Relaxed crystal structures

AgSn3Te4 (P2/c), relaxed in r2SCAN+rVV10:
{"group": "P2/c", "cell": {"a": 7.548, "b": 8.741, "c": 7.572, "beta": 109.79}, "sites": [["Ag", "2e", 0, 0.1244, 0.25], ["Sn", "2e", 0, 0.6276, 0.25], ["Sn", "2f", 0.5, 0.3717, 0.25], ["Sn", "2f", 0.5, 0.8778, 0.25], ["Te", "4g", 0.2407, 0.1204, 0.9997], ["Te", "4g", 0.2441, 0.3686, 0.4947]]}

AgSn3Te4 (Pm-3m), relaxed in r2SCAN+rVV10:
{"group": "Pm-3m", "cell": {"a": 6.182}, "sites": [["Ag", "1a", 0, 0, 0], ["Sn", "3c", 0, 0.5, 0.5], ["Te", "1b", 0.5, 0.5, 0.5], ["Te", "3d", 0.5, 0, 0]]}
